Relaxed structures from a DFT study of an O vacancy near the interface of amorphous HfO2 on amorphous InGaZnO4

They can include metastable forms and reference structures, such as a clean host or a free molecule. Learned potentials proposed many of the starting structures, and made any amorphous part.

A reaction's end (Ga20HHf40In20O159Zn20, charge +1), relaxed in HSE06:
260
Lattice="11 0 0 0 11 0 0 0 26.3517" pbc="T T T"
O 7.928 1.105 0.048
O 6.103 8.423 0.166
In 1.737 9.328 0.234
O 4.424 5.748 0.445
O 5.223 0.103 0.467
O 3.468 8.308 0.649
Ga 0.844 4.319 0.705
In 9.731 1.927 0.801
Zn 5.005 2.011 0.906
O 10.356 5.553 0.9
O 0.247 7.921 1.124
H 7.113 3.002 1.327
O 7.755 9.892 1.532
Zn 6.973 7.478 1.66
O 7.28 5.366 1.777
In 9.732 9.379 1.847
In 4.873 9.589 1.793
In 1.861 1.055 1.898
O 0.741 10.282 1.876
O 6.582 2.634 2.045
O 0.616 2.803 1.953
O 1.841 5.374 1.97
Zn 7.323 0.696 2.069
O 3.597 2.196 2.228
In 3.675 6.616 2.179
O 8.771 7.449 2.324
Ga 9.094 5.52 2.376
Ga 0.739 6.812 2.529
O 9.158 1.297 2.773
O 5.355 7.793 2.818
O 3.259 10.493 2.806
Zn 2.905 3.831 2.925
Zn 6.235 4.33 3.101
O 2.087 7.888 3.085
O 5.91 0.047 3.365
O 4.466 4.909 3.497
Ga 1.731 9.663 3.574
Zn 4.198 0.97 3.737
In 10.988 3.953 3.797
O 10.531 6.181 3.757
O 10.178 9.372 3.924
O 1.24 0.605 4.096
Zn 8.428 2.57 4.157
In 10.216 0.364 4.621
O 1.899 4.048 4.574
O 7.594 6.081 4.593
In 9.071 7.675 4.585
In 5.728 7.263 4.821
Ga 6.842 10.469 4.825
O 6.796 3.345 4.921
O 3.637 6.846 4.993
O 7.231 8.73 4.962
O 10.226 2.619 5.242
O 8.202 0.698 5.296
O 3.716 1.774 5.406
O 2.099 9.467 5.42
In 3.548 4.849 5.573
Ga 7.22 4.865 5.921
In 2.015 0.632 6.115
Zn 5.413 2.168 6.09
Ga 2.974 8.043 6.165
O 5.941 0.122 6.307
O 5.582 5.596 6.336
O 9.851 7.557 6.538
O 10.98 10.741 6.52
O 4.75 8.472 6.724
Zn 0.349 8.799 6.843
Ga 10.639 3.069 6.997
Ga 7.742 0.977 7.137
O 8.313 4.893 7.398
O 1.788 7.458 7.412
O 0.043 4.791 7.455
Ga 4.875 10.152 7.464
O 1.001 1.929 7.618
O 3.236 4.52 7.59
Ga 9.725 6.114 7.621
O 6.495 2.291 7.661
O 3.13 10.702 7.705
O 9.198 2.178 7.807
Zn 5.525 6.952 7.76
Zn 1.708 5.636 8.143
O 8.458 10.591 8.096
In 10.393 0.392 8.462
O 7.167 7.28 8.703
In 7.786 3.476 8.946
O 0.578 9.541 8.868
O 5.759 10.431 9.013
Zn 2.029 2.266 9.181
Ga 4.175 4.538 9.274
O 4.483 6.434 9.282
In 7.541 9.191 9.279
Ga 2.366 9.996 9.27
O 10.23 6.672 9.362
Zn 5.484 1.384 9.47
O 3.937 2.683 9.547
O 6.091 4.487 10.009
O 3.625 8.904 10.017
O 2.378 5.399 10.133
Ga 10.877 8.336 10.101
O 2.144 0.47 10.284
O 7.162 1.955 10.273
O 10.084 0.916 10.416
O 8.975 3.97 10.63
In 6.31 6.6 10.568
Ga 3.139 7.138 10.572
O 9.248 9.025 10.613
Ga 9.601 5.692 10.813
O 1.356 2.751 10.958
O 1.379 7.902 11.083
O 6.454 8.774 11.082
Ga 4.889 9.829 11.134
O 5.017 0.654 11.304
In 8.313 0.679 11.375
Zn 0.641 0.612 11.571
In 3.374 1.842 11.584
O 8.152 6.444 11.629
Zn 6.778 3.37 11.701
Ga 1.69 4.403 11.657
O 10.977 5.194 11.919
O 4.532 6.732 11.887
O 3.485 3.912 12.15
In 9.845 3.239 12.487
In 8.572 8.454 12.557
O 0.269 9.942 12.564
O 4.216 9.404 12.805
O 7.922 2.175 12.889
Ga 4.454 5.217 12.896
Ga 1.036 8.32 12.97
O 8.055 10.511 13.011
O 10.767 1.566 13.199
O 6.178 4.534 13.16
O 2.623 1.011 13.321
O 1.993 6.692 13.449
O 10.372 7.479 13.355
Zn 5.517 8.263 13.515
O 1.162 3.916 13.598
Zn 7.744 5.807 13.738
O 7.222 7.644 13.849
O 9.374 4.608 14.001
Zn 10.281 10.723 13.961
Hf 0.212 5.724 14.134
Zn 3.252 10.321 14.158
Hf 1.422 2.119 14.469
Hf 7.417 0.964 14.627
O 4.247 5.507 14.721
O 1.833 8.848 14.743
O 5.653 2.253 15.073
Hf 2.978 7.13 15.264
O 4.704 8.2 15.336
Hf 5.662 4.23 15.402
O 8.961 10.883 15.384
O 0.66 0.304 15.52
O 8.435 2.351 15.717
O 7.333 5.196 15.691
O 6.085 10.824 15.721
O 2.871 2.608 15.845
O 1.636 5.663 15.822
O 0.094 2.778 15.936
O 10.194 6.006 15.92
O 3.341 10.73 16.063
Hf 9.18 4.263 16.2
Hf 4.521 1.253 16.52
Hf 9.997 1.148 16.574
Hf 1.303 9.719 16.712
Hf 5.836 9.03 16.778
O 7.514 8.05 16.936
O 2.399 7.843 17.133
O 10.806 8.246 17.139
O 5.378 4.262 17.336
Hf 0.6 6.394 17.446
Hf 1.756 3.33 17.48
O 10.88 4.324 17.647
O 10.461 10.588 17.825
O 5.094 7.396 17.912
O 5.842 1.45 18.037
O 8.307 4.609 17.97
Hf 9.042 8.742 18.136
Hf 6.742 6.093 18.152
O 9.336 1.978 18.299
O 3.467 2.26 18.255
O 2.245 10.23 18.354
O 2.103 5.124 18.546
O 5.098 9.905 18.523
O 7.962 10.392 18.581
O 1.032 1.948 18.651
Hf 3.541 8.478 19.002
Hf 5.208 3.193 19.143
O 8.122 7.166 19.193
Hf 9.822 3.784 19.303
O 10.592 6.091 19.327
Hf 9.649 0.419 19.635
Hf 6.305 0.233 19.745
Hf 2.555 0.819 19.662
O 5.837 5.266 19.697
O 1.67 7.735 19.681
O 9.986 8.872 19.974
O 6.833 2.477 20.155
O 4.551 1.257 20.362
Hf 1.386 5.735 20.372
O 0.489 0.148 20.606
O 8.643 4.775 20.561
O 2.983 9.897 20.61
O 0.435 3.996 20.709
O 4.262 7.577 20.654
O 9.668 2.201 20.759
O 4.157 3.814 20.784
O 8.108 0.151 20.939
Hf 9.269 6.699 20.897
Hf 0.801 9.092 21.02
O 2.266 1.961 21.364
O 5.989 9.901 21.439
Hf 4.677 5.699 21.579
Hf 7.528 3.513 21.714
O 0.179 6.993 21.748
Hf 0.375 2.2 21.836
O 7.905 7.822 21.861
O 2.556 5.906 21.985
Hf 4.187 9.198 22.227
Hf 4.111 2.316 22.294
O 6.515 5.184 22.278
Hf 7.885 9.768 22.404
O 2.079 8.663 22.601
O 10.082 9.496 22.553
O 4.056 0.204 22.821
O 6.14 2.412 22.855
O 8.961 5.649 22.881
O 5.098 7.368 23.073
O 4.147 4.27 23.218
O 8.671 2.874 23.266
O 0.591 0.785 23.432
Hf 1.548 6.936 23.441
O 0.39 3.356 23.492
Hf 7.243 6.717 23.522
O 8.54 0.026 24.048
O 7.221 8.738 24.129
O 3.205 2.063 24.241
Hf 9.678 4.383 24.315
Hf 10.428 10.342 24.327
O 3.991 9.263 24.487
O 6.151 0.298 24.571
Hf 7.223 2.061 24.595
O 0.11 5.974 24.6
O 2.991 6.361 24.708
Hf 4.149 0.228 24.832
Hf 1.232 2.05 24.941
O 5.888 5.841 24.881
O 0.644 8.584 24.902
Hf 4.02 4.395 25.173
O 8.476 6.365 25.277
Hf 4.612 7.453 25.311
O 5.484 2.978 25.649
O 8.165 3.667 25.576
Hf 7.333 10.031 25.777
O 10.899 0.701 25.909
O 10.722 3.288 25.887
Hf 10.183 7.218 25.866
O 9.334 9.186 25.895
O 2.257 3.692 25.998
O 2.442 0.372 26.144
Zn 7.039 5.099 26.232
